Relaxed point defects in AlNSiC (Pmn21)

Each is one defect in a periodic cell, named by the atoms that it adds and removes. Nearby atoms may have rearranged, and its site needn't be the most stable one. Unless it was free, the lattice is the bulk crystal's, which may come from another functional.

Si in place of one Al atom (Al39C40N40Si41, charge +1), relaxed in r2SCAN+rVV10:
160
Lattice="12.3354 0 0 6.1677 5.341 -10.0638 6.1677 10.6819 5.0319" pbc="T T T"
N 6.168 5.839 -8.227
C 10.792 8.393 -8.232
C 13.878 8.393 -8.232
C 16.959 8.394 -8.237
C 20.048 8.394 -8.237
N 9.249 5.842 -8.111
N 12.335 5.843 -8.11
N 15.421 5.842 -8.111
Si 9.256 7.575 -7.579
Si 12.335 7.575 -7.582
Si 15.415 7.575 -7.579
Si 18.503 7.596 -7.6
Al 7.721 4.889 -7.528
Al 10.798 4.894 -7.516
Al 13.874 4.895 -7.516
Al 16.95 4.889 -7.528
Al 10.793 10.238 -7.521
Al 13.877 10.238 -7.521
Al 16.96 10.245 -7.519
Al 20.046 10.245 -7.519
C 9.253 7.63 -5.719
C 12.336 7.633 -5.717
C 15.419 7.63 -5.719
C 18.504 7.618 -5.739
C 12.336 12.97 -5.718
C 15.407 12.997 -5.716
C 18.504 12.978 -5.713
C 21.6 12.997 -5.716
N 7.701 4.843 -5.61
N 10.793 4.839 -5.591
N 13.878 4.839 -5.591
N 16.97 4.843 -5.61
N 10.792 10.184 -5.595
N 13.878 10.184 -5.595
N 16.96 10.186 -5.596
N 20.046 10.186 -5.596
Si 4.628 3.108 -5.07
Si 7.708 3.108 -5.07
Si 10.796 3.108 -5.065
Si 13.876 3.109 -5.065
Si 7.712 8.45 -5.074
Si 10.794 8.452 -5.066
Si 13.877 8.452 -5.066
Si 16.959 8.45 -5.074
Si 10.811 13.78 -5.052
Si 13.86 13.78 -5.052
Si 16.96 13.797 -5.063
Si 20.047 13.797 -5.063
Al 6.168 5.786 -4.995
Al 9.25 5.787 -5.006
Al 12.335 5.79 -5.004
Al 15.421 5.787 -5.006
Al 9.255 11.134 -5.005
Al 12.335 11.12 -5.002
Al 15.416 11.134 -5.005
Al 18.503 11.131 -5.002
C 10.799 3.046 -3.191
C 13.871 3.046 -3.191
C 4.624 3.052 -3.203
C 7.711 3.052 -3.203
C 7.707 8.388 -3.208
C 10.792 8.391 -3.201
C 13.877 8.391 -3.201
C 16.962 8.388 -3.208
C 10.795 13.733 -3.197
C 13.875 13.733 -3.197
C 16.961 13.735 -3.199
C 20.045 13.735 -3.199
N 6.167 5.837 -3.078
N 9.251 5.836 -3.081
N 12.335 5.841 -3.08
N 15.418 5.836 -3.081
N 9.251 11.184 -3.079
N 12.335 11.182 -3.078
N 15.418 11.184 -3.079
N 18.503 11.183 -3.077
Si 3.085 2.232 -2.552
Si 6.168 2.232 -2.553
Si 9.25 2.232 -2.552
Si 12.336 2.212 -2.568
Si 6.167 7.569 -2.554
Si 9.251 7.569 -2.555
Si 12.335 7.572 -2.553
Si 15.419 7.569 -2.555
Si 18.503 12.913 -2.55
Al 4.624 4.895 -2.486
Al 7.71 4.895 -2.486
Al 10.795 4.896 -2.495
Al 13.874 4.896 -2.495
Al 7.71 10.232 -2.494
Al 10.792 10.234 -2.487
Al 13.878 10.234 -2.487
Al 16.959 10.232 -2.494
Si 12.335 12.906 -2.544
Si 15.424 12.91 -2.548
Si 21.582 12.91 -2.548
C 12.336 2.193 -0.658
C 3.087 2.289 -0.686
C 6.168 2.292 -0.686
C 9.25 2.289 -0.686
C 6.168 7.629 -0.687
C 9.253 7.624 -0.686
C 12.336 7.626 -0.686
C 15.419 7.624 -0.686
C 9.252 12.972 -0.682
C 12.336 12.967 -0.683
C 15.421 12.972 -0.682
C 18.504 12.971 -0.683
N 4.624 4.839 -0.561
N 7.71 4.839 -0.561
N 10.806 4.82 -0.566
N 13.864 4.82 -0.566
N 7.714 10.177 -0.566
N 10.793 10.179 -0.561
N 13.878 10.179 -0.561
N 16.958 10.178 -0.566
Al 3.089 0.461 0.036
Al 6.168 0.451 0.028
Al 9.247 0.461 0.036
Si 12.336 0.45 0.023
Si 4.63 3.112 -0.033
Si 7.706 3.112 -0.033
Si 10.777 3.103 -0.03
Si 13.894 3.103 -0.03
Al 6.167 5.787 0.027
Al 9.255 5.78 0.027
Al 12.335 5.786 0.03
Al 15.415 5.781 0.027
Si 7.71 8.447 -0.039
Si 10.794 8.447 -0.037
Si 13.877 8.447 -0.037
Si 16.962 8.447 -0.039
Al 9.253 11.124 0.026
Al 12.336 11.122 0.029
Al 15.419 11.124 0.026
Al 18.504 11.121 0.006
C 7.708 8.397 1.835
C 10.793 8.393 1.831
C 13.877 8.393 1.831
C 16.963 8.397 1.835
N 18.503 11.177 1.935
N 6.167 5.843 1.954
N 9.252 5.847 1.955
N 12.335 5.844 1.954
N 15.418 5.847 1.955
N 9.247 11.18 1.961
N 12.335 11.182 1.956
N 15.423 11.18 1.961
Si 6.168 7.571 2.476
Si 9.251 7.58 2.478
Si 12.336 7.577 2.483
Si 15.42 7.58 2.478
Al 7.701 10.24 2.522
Al 10.794 10.235 2.542
Al 13.876 10.235 2.542
Al 16.969 10.24 2.522
N 7.623 10.236 4.501
N 10.781 10.187 4.471
N 13.889 10.187 4.471
N 17.048 10.236 4.501

Al in place of one Si atom (Al41C40N40Si39, charge -1), relaxed in r2SCAN+rVV10:
160
Lattice="12.3354 0 0 6.1677 5.341 -10.0638 6.1677 10.6819 5.0319" pbc="T T T"
C 16.88 8.445 -8.26
C 20.125 8.445 -8.26
C 10.81 8.388 -8.229
C 13.86 8.388 -8.229
N 6.167 5.75 -8.141
N 9.253 5.843 -8.108
N 12.335 5.837 -8.105
N 15.417 5.843 -8.108
Si 9.251 7.591 -7.589
Si 12.335 7.573 -7.581
Si 15.419 7.591 -7.589
Al 18.503 7.571 -7.591
Al 7.7 4.893 -7.529
Al 10.788 4.899 -7.52
Al 13.883 4.898 -7.52
Al 16.971 4.892 -7.528
Al 10.791 10.232 -7.52
Al 13.879 10.232 -7.52
Al 16.955 10.23 -7.518
Al 20.051 10.23 -7.518
C 9.252 7.634 -5.713
C 12.336 7.63 -5.714
C 15.42 7.635 -5.713
C 12.336 12.974 -5.711
C 15.422 12.973 -5.715
C 18.504 12.974 -5.715
C 21.585 12.973 -5.715
N 7.711 4.839 -5.593
N 10.793 4.841 -5.593
N 13.878 4.841 -5.593
N 16.96 4.839 -5.592
C 18.503 7.633 -5.627
N 10.794 10.182 -5.59
N 13.877 10.182 -5.59
N 16.961 10.185 -5.584
N 20.045 10.185 -5.584
Si 4.626 3.115 -5.068
Si 7.71 3.116 -5.068
Si 10.795 3.111 -5.064
Si 13.877 3.111 -5.064
Si 7.699 8.445 -5.052
Si 10.79 8.447 -5.065
Si 13.881 8.447 -5.065
Si 16.972 8.445 -5.052
Si 13.881 13.793 -5.064
Si 16.962 13.793 -5.065
Si 20.045 13.793 -5.065
Si 23.125 13.793 -5.064
Al 6.168 5.797 -5
Al 9.247 5.793 -5.008
Al 12.335 5.789 -5.005
Al 15.424 5.793 -5.008
Al 9.248 11.125 -5.004
Al 12.335 11.127 -5.005
Al 15.423 11.125 -5.004
Al 18.503 11.124 -5.005
C 4.626 3.055 -3.202
C 7.709 3.055 -3.202
C 10.793 3.055 -3.2
C 13.877 3.055 -3.2
C 7.718 8.401 -3.177
C 10.793 8.394 -3.195
C 13.876 8.394 -3.195
C 16.952 8.401 -3.177
C 10.786 13.72 -3.2
C 13.884 13.72 -3.2
C 16.961 13.733 -3.198
C 20.045 13.733 -3.198
N 6.167 5.836 -3.061
N 9.248 5.846 -3.078
N 12.334 5.845 -3.083
N 15.42 5.846 -3.078
N 9.248 11.18 -3.075
N 12.335 11.18 -3.078
N 15.421 11.18 -3.075
N 18.502 11.184 -3.073
Si 3.086 2.235 -2.551
Si 6.168 2.237 -2.552
Si 9.249 2.235 -2.551
Si 12.335 12.914 -2.552
Si 15.42 12.91 -2.551
Si 18.503 12.915 -2.551
Si 21.587 12.91 -2.551
Si 12.335 2.239 -2.536
Al 4.624 4.898 -2.481
Al 7.709 4.898 -2.481
Al 10.791 4.901 -2.491
Al 13.877 4.901 -2.49
Si 6.167 7.574 -2.55
Si 9.251 7.577 -2.542
Si 12.335 7.574 -2.55
Si 15.419 7.577 -2.542
Al 7.709 10.237 -2.482
Al 10.792 10.236 -2.488
Al 13.877 10.236 -2.488
Al 16.961 10.237 -2.482
C 3.091 2.288 -0.694
C 6.168 2.289 -0.688
C 9.245 2.288 -0.694
C 12.336 2.296 -0.673
C 6.168 7.634 -0.676
C 9.254 7.633 -0.675
C 12.336 7.634 -0.682
C 15.418 7.633 -0.675
C 9.251 12.972 -0.684
C 12.336 12.973 -0.685
C 15.422 12.972 -0.684
C 18.504 12.974 -0.685
N 4.622 4.842 -0.554
N 7.712 4.842 -0.554
N 10.794 4.852 -0.577
N 13.876 4.852 -0.576
N 7.709 10.188 -0.555
N 10.794 10.186 -0.561
N 13.878 10.186 -0.561
N 16.963 10.188 -0.555
Al 6.168 0.449 0.033
Al 12.335 0.44 0.043
Al 3.08 0.452 0.033
Al 9.255 0.452 0.033
Si 4.627 3.107 -0.03
Si 7.708 3.107 -0.03
Si 10.78 3.12 -0.023
Si 13.891 3.12 -0.023
Al 6.167 5.787 0.031
Al 9.257 5.786 0.037
Al 12.335 5.784 0.028
Al 15.413 5.786 0.036
Si 7.71 8.454 -0.031
Si 10.795 8.453 -0.03
Si 13.877 8.453 -0.031
Si 16.961 8.454 -0.031
Al 9.253 11.131 0.03
Al 12.336 11.132 0.029
Al 15.42 11.131 0.03
Al 18.504 11.134 0.036
C 7.707 8.401 1.836
C 10.794 8.399 1.836
C 13.876 8.399 1.836
C 16.963 8.4 1.836
N 6.167 5.846 1.959
N 12.335 5.846 1.955
N 9.245 5.857 1.961
N 15.425 5.857 1.961
N 9.252 11.185 1.952
N 12.335 11.185 1.955
N 15.418 11.184 1.952
N 18.502 11.189 1.959
Si 6.168 7.577 2.485
Si 9.25 7.578 2.483
Si 12.335 7.571 2.482
Si 15.421 7.578 2.483
Al 7.708 10.242 2.547
Al 10.793 10.241 2.547
Al 13.877 10.241 2.547
Al 16.961 10.242 2.547
N 7.715 10.179 4.464
N 10.794 10.184 4.473
N 13.877 10.184 4.473
N 16.956 10.179 4.464

C in place of one N atom (Al40C41N39Si40, charge -1), relaxed in r2SCAN+rVV10:
160
Lattice="12.3354 0 0 6.1677 5.341 -10.0638 6.1677 10.6819 5.0319" pbc="T T T"
C 10.795 8.397 -8.236
C 13.876 8.397 -8.236
C 16.95 8.428 -8.232
C 20.056 8.428 -8.232
C 6.168 5.838 -8.091
N 9.279 5.842 -8.111
N 12.335 5.842 -8.112
N 15.391 5.842 -8.11
Si 9.243 7.573 -7.592
Si 12.336 7.575 -7.589
Si 15.428 7.573 -7.592
Si 18.503 7.565 -7.583
Al 7.71 4.894 -7.52
Al 10.796 4.898 -7.524
Al 13.875 4.897 -7.524
Al 16.961 4.894 -7.52
Al 10.793 10.238 -7.525
Al 13.878 10.238 -7.525
Al 16.956 10.245 -7.523
Al 20.05 10.245 -7.523
C 9.251 7.634 -5.719
C 12.336 7.632 -5.72
C 15.421 7.634 -5.719
C 18.504 7.669 -5.698
C 12.336 12.974 -5.722
C 15.422 12.973 -5.724
C 18.504 12.976 -5.723
C 21.586 12.972 -5.724
N 7.734 4.828 -5.571
N 10.798 4.84 -5.597
N 13.874 4.84 -5.597
N 16.937 4.828 -5.571
N 10.794 10.185 -5.597
N 13.876 10.185 -5.597
N 16.958 10.193 -5.595
N 20.049 10.193 -5.594
Si 4.622 3.111 -5.066
Si 7.715 3.111 -5.066
Si 10.795 3.109 -5.072
Si 13.878 3.109 -5.072
Al 6.168 5.791 -5.066
Si 7.707 8.458 -5.067
Si 10.791 8.451 -5.072
Si 13.88 8.451 -5.072
Si 16.964 8.458 -5.067
Si 13.881 13.799 -5.07
Si 16.961 13.796 -5.073
Si 20.046 13.795 -5.073
Si 23.127 13.799 -5.07
Al 9.253 5.788 -5.007
Al 12.335 5.786 -5.009
Al 15.418 5.788 -5.007
Al 9.252 11.132 -5.007
Al 12.335 11.134 -5.007
Al 15.419 11.132 -5.007
Al 18.503 11.131 -5.01
C 4.626 3.046 -3.198
C 7.709 3.046 -3.198
C 10.791 3.055 -3.208
C 13.88 3.055 -3.208
C 7.711 8.394 -3.198
C 10.794 8.394 -3.203
C 13.876 8.394 -3.203
C 16.959 8.394 -3.198
C 10.777 13.713 -3.206
C 13.894 13.713 -3.206
C 16.963 13.731 -3.206
C 20.042 13.731 -3.206
N 6.167 5.842 -3.101
N 9.254 5.845 -3.079
N 12.334 5.843 -3.083
N 15.415 5.845 -3.079
N 9.246 11.174 -3.081
N 12.335 11.184 -3.081
N 15.424 11.174 -3.081
N 18.502 11.18 -3.082
Si 3.083 2.233 -2.551
Si 6.168 2.231 -2.551
Si 9.253 2.233 -2.551
Si 12.335 2.239 -2.553
Si 6.167 7.566 -2.563
Si 9.252 7.575 -2.554
Si 12.335 7.574 -2.556
Si 15.418 7.575 -2.554
Si 12.336 12.927 -2.558
Si 15.421 12.908 -2.556
Si 18.503 12.913 -2.558
Si 21.586 12.908 -2.556
Al 4.629 4.898 -2.505
Al 7.705 4.898 -2.505
Al 10.792 4.896 -2.491
Al 13.877 4.896 -2.491
Al 7.708 10.233 -2.492
Al 10.794 10.239 -2.494
Al 13.876 10.239 -2.494
Al 16.962 10.233 -2.492
C 3.081 2.289 -0.686
C 6.168 2.288 -0.685
C 9.255 2.289 -0.686
C 12.336 2.3 -0.702
C 6.168 7.629 -0.691
C 9.253 7.635 -0.688
C 12.336 7.635 -0.688
C 15.419 7.635 -0.688
C 9.249 12.967 -0.689
C 12.337 12.976 -0.687
C 15.424 12.967 -0.689
C 18.504 12.97 -0.693
N 4.625 4.842 -0.57
N 7.71 4.842 -0.57
N 10.793 4.847 -0.569
N 13.876 4.847 -0.569
N 7.709 10.183 -0.567
N 10.794 10.186 -0.568
N 13.878 10.186 -0.568
N 16.963 10.183 -0.567
Al 3.072 0.444 0.034
Al 6.168 0.445 0.029
Al 9.264 0.443 0.034
Al 12.335 0.444 0.05
Si 4.623 3.108 -0.039
Si 7.712 3.108 -0.039
Si 10.799 3.111 -0.029
Si 13.872 3.111 -0.029
Al 6.167 5.785 0.02
Al 9.252 5.788 0.021
Al 12.335 5.787 0.024
Al 15.417 5.788 0.021
Si 7.708 8.451 -0.04
Si 10.794 8.455 -0.039
Si 13.878 8.455 -0.039
Si 16.963 8.451 -0.04
Al 9.251 11.129 0.024
Al 12.336 11.134 0.024
Al 15.421 11.129 0.024
Al 18.504 11.13 0.025
C 7.707 8.395 1.823
C 10.793 8.398 1.826
C 13.878 8.399 1.826
C 16.963 8.395 1.823
N 6.167 5.844 1.947
N 9.245 5.852 1.947
N 15.424 5.852 1.947
N 9.251 11.184 1.946
N 15.419 11.184 1.946
N 18.502 11.188 1.944
N 12.335 5.851 1.951
N 12.335 11.182 1.951
Si 6.168 7.576 2.477
Si 9.25 7.578 2.475
Si 12.336 7.578 2.476
Si 15.421 7.578 2.475
Al 7.708 10.239 2.538
Al 10.791 10.241 2.543
Al 13.879 10.241 2.543
Al 16.962 10.239 2.538
N 7.719 10.174 4.441
N 16.952 10.173 4.441
N 10.793 10.185 4.466
N 13.878 10.185 4.466
